Relaxed surfaces of MgCaW2N4 (P-3m1)

Miller indices refer to the conventional cell with roughly a = 3.0 Å, c = 10.9 Å. A slab's termination, or an adsorbate's site, needn't be the most stable one. Unless it was free, the lattice is the bulk crystal's, which may come from another functional.

A (0001) slab (2 Ca, 2 Mg, 8 N and 4 W atoms), relaxed in r2SCAN+rVV10:
16
Lattice="2.9542 0 0 0 5.1168 0 0 0 25.9968" pbc="T T F"
Ca 0 5.093 7.7
N 1.477 0.851 9.127
N 0 3.42 9.172
W 0 1.722 10.348
W 1.477 4.251 10.388
N 1.477 0.862 11.65
N 0 3.402 11.674
Mg 0 0.009 12.991
Mg 1.477 2.549 13.006
N 0 1.696 14.347
N 1.477 4.273 14.323
W 1.477 0.836 15.649
W 0 3.424 15.608
N 1.477 4.255 16.824
N 0 1.707 16.87
Ca 1.477 2.582 18.297

A (0001) slab (1 Ca, 1 Mg, 4 N and 2 W atoms), relaxed in r2SCAN+rVV10 with the first 4 atoms held:
8
Lattice="2.9542 0 0 -1.4771 2.5584 0 0 0 24.6637" pbc="T T F"
W 1.477 0.853 10.137
N 0 1.706 11.394
Ca 0 0 12.998
N 1.477 0.853 14.603
Mg 0 0 7.498
N 0 1.706 8.832
W 0 1.706 15.928
N 1.477 0.853 16.995

A (10-10) slab (4 Ca, 4 Mg, 16 N and 8 W atoms), relaxed in r2SCAN+rVV10:
32
Lattice="2.9542 0 0 0 10.9768 0 0 0 26.1064" pbc="T T F"
W 1.477 8.455 7.719
N 0 7.146 8.299
N 0 9.708 8.451
Ca 1.477 5.396 8.923
Mg 1.477 0.078 9.312
N 0 3.921 10.025
N 0 1.332 10.141
W 0 8.349 10.133
W 1.477 2.664 10.865
N 1.477 7.083 10.895
N 1.477 9.614 10.987
Ca 0 5.501 11.723
Mg 0 0.016 11.799
N 1.477 1.371 12.611
N 1.477 3.892 12.59
W 1.477 8.322 12.665
W 0 2.654 13.442
N 0 7.085 13.517
N 0 9.606 13.495
Mg 1.477 10.961 14.307
Ca 1.477 5.475 14.384
N 0 1.363 15.12
N 0 3.893 15.211
W 0 8.313 15.241
W 1.477 2.628 15.973
N 1.477 9.645 15.965
N 1.477 7.056 16.081
Mg 0 10.898 16.795
Ca 0 5.581 17.183
N 1.477 1.268 17.655
N 1.477 3.831 17.808
W 0 2.522 18.387
